Relaxed structures: Fdd2 Sr3P4(110) on P43212 ZnP2(001)

2 cells of Sr3P4(110) on 5 of ZnP2(001), with [001] along [120]; the film is strained by +0.2% and −3.5% in the plane and +1.2% along its normal. The learned potential PET-MAD placed the film on the substrate, for up to three pairs of terminations. DFT then relaxed up to 6 Å on each side of the interface, with the rest of the substrate held and the rest of the film rigid, and the same atoms of each slab alone.

The interface (144 P, 48 Sr and 40 Zn atoms), relaxed in r2SCAN+rVV10:
232
Lattice="5.0366 10.0732 0 -10.0732 5.0366 0 0 0 53.76" pbc="T T F"
P -1.407 1.012 6.864
P -6.443 6.048 6.864
P -1.407 6.048 6.864
P -6.443 11.085 6.864
P -1.407 11.085 6.864
Zn -8.041 4.403 7.271
Zn -3.005 4.403 7.271
Zn 2.032 4.403 7.271
Zn -3.005 9.44 7.271
Zn 2.032 9.44 7.271
P -2.405 2.392 8.213
P -7.441 7.429 8.213
P -2.405 7.429 8.213
P 2.632 7.429 8.213
P -2.405 12.465 8.213
P -10.039 5.072 8.258
P -5.003 5.072 8.258
P 0.034 5.072 8.258
P -5.003 10.109 8.258
P 0.034 10.109 8.258
P -9.102 6.626 9.456
P -4.066 6.626 9.456
P 0.971 6.626 9.456
P -4.066 11.663 9.456
P 0.971 11.663 9.456
Zn -5.735 3.268 9.603
Zn -0.698 3.268 9.603
Zn -5.735 8.305 9.603
Zn -0.698 8.305 9.603
Zn -5.735 13.341 9.603
Zn -8.33 5.718 11.456
Zn -3.293 5.718 11.456
Zn 1.743 5.718 11.456
Zn -3.293 10.755 11.456
Zn 1.743 10.755 11.456
P -6.642 4.037 11.61
P -1.606 4.037 11.61
P -6.642 9.074 11.61
P -1.606 9.074 11.61
P 3.431 9.074 11.61
P -2.477 2.422 12.838
P -5.078 4.94 12.804
P -0.042 4.94 12.804
P -7.513 7.459 12.838
P -2.477 7.459 12.838
P 2.56 7.459 12.838
P -5.078 9.977 12.804
P -0.042 9.977 12.804
P -2.477 12.495 12.838
P -5.078 15.014 12.804
P -0.913 1.519 14.032
P -5.949 6.556 14.032
P -0.913 6.556 14.032
P -5.949 11.592 14.032
P -0.913 11.592 14.032
Zn -4.262 3.2 14.186
Zn 0.775 3.2 14.186
Zn -4.262 8.236 14.186
Zn 0.775 8.236 14.186
Zn -4.262 13.273 14.186
Zn -6.873 5.811 16.047
Zn -1.837 5.811 16.047
Zn -6.873 10.848 16.047
Zn -1.837 10.848 16.047
Zn 3.2 10.848 16.047
P -3.518 4.124 16.201
P 1.519 4.124 16.201
P -3.518 9.16 16.201
P 1.519 9.161 16.201
P -3.518 14.197 16.201
P -2.615 2.56 17.395
P -5.133 4.995 17.43
P -0.096 4.995 17.43
P -7.651 7.597 17.395
P -2.615 7.597 17.395
P 2.422 7.597 17.395
P -5.133 10.032 17.43
P -0.096 10.032 17.43
P 4.94 10.032 17.43
P -2.615 12.633 17.395
P -6.03 3.432 18.646
P -0.996 3.426 18.637
P -6.041 8.462 18.629
P -0.987 8.457 18.608
P 4.045 8.456 18.626
Zn 0.695 1.737 18.798
Zn -4.366 6.781 18.761
Zn 0.687 6.771 18.778
Zn -4.348 11.822 18.763
Zn 0.687 11.807 18.774
Zn -1.803 4.349 20.638
Zn -6.823 9.342 20.648
Zn -1.753 9.402 20.571
Zn -6.734 4.352 20.695
Zn 3.31 9.332 20.662
P -8.439 6.038 20.833
P -3.495 6.02 20.764
P 1.558 5.981 20.799
P 1.615 11.008 20.768
P -3.402 11.095 20.761
P -2.578 7.671 21.883
P -4.978 10.116 21.892
P 0.049 10.075 21.931
P -2.687 2.611 22.022
P -9.971 5.038 22.007
P -0.025 5.135 22.018
P 2.406 7.599 22.049
P -5.013 5.179 22.081
P -7.564 7.636 22.143
P -2.512 12.662 22.069
Zn -0.686 1.99 22.921
Zn -5.646 12.034 23.016
P -4.034 8.604 23.146
Zn -0.583 11.897 23.248
P 0.957 3.584 23.286
P -4.051 3.659 23.331
P 0.945 8.561 23.317
Zn -0.894 6.955 23.356
P -3.972 13.628 23.365
Zn -5.761 6.919 23.624
P -2.192 6.297 25.209
P -0.108 11.021 25.357
Sr -6.721 3.571 25.646
Sr 2.544 9.798 25.705
Sr 0.418 5.026 25.839
Sr -3.885 8.783 25.995
P -6.14 6.653 26.142
P -4.092 2.259 26.747
P -6.993 8.678 26.67
P -3.667 11.712 26.74
P -4.727 13.653 26.707
P -1.294 7.405 26.894
Sr -3.286 5.035 27.557
Sr -8.825 6.274 27.703
Sr -0.822 10.11 27.919
Sr -6.321 11.345 27.897
P -0.417 3.593 28.397
P 1.77 4.068 28.501
P 2.011 8.636 28.465
P -5.247 2.929 28.629
P 4.174 9.239 28.559
P -2.663 7.839 28.651
Sr -2.59 1.539 29.489
Sr -5.671 7.768 29.499
Sr -3.212 12.875 29.537
Sr -0.038 6.487 29.551
P -3.04 6.415 30.32
P -0.558 11.625 30.395
P -7.644 5.661 30.601
P -5.126 10.666 30.638
Sr 0.661 3.047 31.367
Sr -4.97 4.298 31.352
Sr 3.18 8.084 31.367
Sr -2.452 9.335 31.352
P -1.369 0.955 32.318
P -2.3 2.972 32.346
P 1.149 5.991 32.318
P -6.742 6.767 32.311
P 0.218 8.009 32.346
P -4.224 11.803 32.311
Sr -8.62 4.542 33.238
Sr -1.692 5.803 33.236
Sr -6.102 9.579 33.238
Sr 0.827 10.839 33.236
P -5.791 3.152 34.134
P -3.63 3.642 34.123
P -8.017 7.41 34.15
P -3.273 8.189 34.134
P -1.111 8.678 34.123
P -5.498 12.447 34.15
Sr -0.967 2.273 35.115
Sr -5.341 6.061 35.093
Sr 1.551 7.309 35.115
Sr -2.823 11.097 35.093
P -8.333 6.008 35.844
P -5.814 11.044 35.844
P -0.378 5.151 36.202
P 2.14 10.188 36.202
Sr -4.661 2.561 36.946
Sr -2.143 7.598 36.946
Sr -7.774 8.848 36.931
Sr -5.256 13.885 36.931
P -1.991 1.244 37.891
P -4.173 5.505 37.898
P 0.527 6.28 37.891
P -5.105 7.522 37.925
P -1.655 10.541 37.898
P -2.586 12.559 37.925
Sr -1.351 4.056 38.817
Sr -7.014 5.316 38.816
Sr 1.167 9.092 38.817
Sr -4.496 10.353 38.816
P -3.266 1.887 39.729
P -0.748 6.924 39.729
P -8.595 7.702 39.714
P -6.434 8.192 39.703
P -6.077 12.739 39.714
P -3.916 13.229 39.703
Sr -0.591 0.537 40.673
Sr 1.928 5.574 40.673
Sr -3.772 6.823 40.695
Sr -1.253 11.859 40.695
P -1.064 5.521 41.423
P 1.455 10.558 41.423
P -5.656 4.638 41.726
P -3.137 9.675 41.726
Sr -3.021 3.301 42.517
Sr -7.406 7.069 42.503
Sr -0.503 8.337 42.517
Sr -4.887 12.106 42.503
P -4.748 5.789 43.415
P -2.23 10.826 43.415
P -0.303 1.974 43.528
P -9.511 4.952 43.531
P 2.216 7.011 43.528
P -6.993 9.988 43.531
Sr 0.148 4.875 44.159
Sr 2.667 9.911 44.159
Sr -6.57 3.583 44.413
Sr -4.052 8.619 44.413
P -3.739 2.178 45.344
P -5.967 6.524 45.273
P -1.221 7.215 45.344
P -3.448 11.56 45.273
P -1.542 2.53 45.413
P 0.976 7.566 45.413
Sr -8.873 6.238 46.12
Sr -6.354 11.274 46.12
Sr -3.401 5.056 46.194
Sr -0.883 10.093 46.194
P -6.276 5.163 46.954
P -3.758 10.199 46.954

The strained slab of Fdd2 Sr3P4(110) alone (64 P and 48 Sr atoms), relaxed in r2SCAN+rVV10:
112
Lattice="5.0366 10.0732 0 -10.0732 5.0366 0 0 0 35.84" pbc="T T F"
P -2.244 6.264 6.989
P 0.275 11.301 6.989
Sr -6.557 3.484 7.718
Sr -4.039 8.521 7.718
Sr 0.174 4.878 7.805
Sr 2.694 9.915 7.805
P -7.176 8.502 8.518
P -4.657 13.539 8.518
P -3.868 2.331 8.648
P -6.137 6.532 8.571
P -1.35 7.368 8.647
P -3.618 11.569 8.571
Sr -3.321 5.119 9.537
Sr -0.8 10.154 9.537
Sr -8.823 6.217 9.771
Sr -6.305 11.253 9.771
P -0.447 3.561 10.375
P 1.712 4.12 10.397
P 2.071 8.597 10.375
P 4.231 9.156 10.397
P -5.157 2.86 10.513
P -2.639 7.897 10.512
Sr -2.568 1.491 11.428
Sr -0.051 6.527 11.428
Sr -5.669 7.758 11.412
Sr -3.15 12.794 11.412
P -3.036 6.483 12.23
P -0.518 11.519 12.23
P -7.614 5.618 12.532
P -5.095 10.655 12.532
Sr -4.928 4.272 13.25
Sr -2.409 9.309 13.25
Sr 0.704 3.022 13.264
Sr 3.222 8.058 13.264
P -1.327 0.929 14.216
P -2.258 2.946 14.243
P 1.191 5.965 14.216
P -6.7 6.741 14.209
P 0.26 7.983 14.243
P -4.182 11.778 14.209
Sr -8.578 4.516 15.135
Sr -1.649 5.777 15.134
Sr -6.06 9.553 15.135
Sr 0.869 10.814 15.134
P -5.749 3.127 16.032
P -3.587 3.616 16.021
P -7.974 7.384 16.047
P -3.231 8.163 16.032
P -1.069 8.653 16.021
P -5.456 12.421 16.047
Sr -0.925 2.247 17.013
Sr -5.299 6.035 16.991
Sr 1.593 7.283 17.013
Sr -2.781 11.071 16.991
P -8.29 5.982 17.741
P -5.772 11.019 17.741
P -0.336 5.125 18.1
P 2.183 10.162 18.1
Sr -4.619 2.535 18.844
Sr -2.1 7.572 18.844
Sr -7.732 8.822 18.829
Sr -5.214 13.859 18.829
P -1.949 1.218 19.788
P -4.131 5.479 19.795
P 0.569 6.254 19.788
P -5.062 7.496 19.823
P -1.613 10.515 19.795
P -2.544 12.533 19.823
Sr -1.309 4.03 20.715
Sr -6.972 5.29 20.713
Sr 1.209 9.066 20.715
Sr -4.453 10.327 20.713
P -3.224 1.861 21.627
P -0.706 6.898 21.627
P -8.553 7.676 21.611
P -6.392 8.166 21.6
P -6.035 12.713 21.611
P -3.873 13.203 21.6
Sr -0.548 0.511 22.57
Sr 1.97 5.548 22.57
Sr -3.729 6.797 22.592
Sr -1.211 11.834 22.592
P -1.021 5.495 23.321
P 1.497 10.532 23.321
P -5.614 4.612 23.624
P -3.095 9.649 23.624
Sr -2.979 3.275 24.415
Sr -7.363 7.044 24.401
Sr -0.461 8.311 24.415
Sr -4.845 12.08 24.401
P -4.706 5.763 25.312
P -2.188 10.8 25.312
P -0.26 1.948 25.425
P -9.469 4.926 25.429
P 2.258 6.985 25.425
P -6.951 9.963 25.429
Sr 0.191 4.849 26.057
Sr 2.709 9.886 26.057
Sr -6.528 3.557 26.311
Sr -4.01 8.593 26.311
P -3.697 2.152 27.242
P -5.924 6.498 27.17
P -1.179 7.189 27.242
P -3.406 11.535 27.17
P -1.5 2.504 27.311
P 1.018 7.541 27.311
Sr -8.83 6.212 28.017
Sr -6.312 11.248 28.017
Sr -3.359 5.031 28.092
Sr -0.84 10.067 28.092
P -6.234 5.137 28.851
P -3.716 10.174 28.851
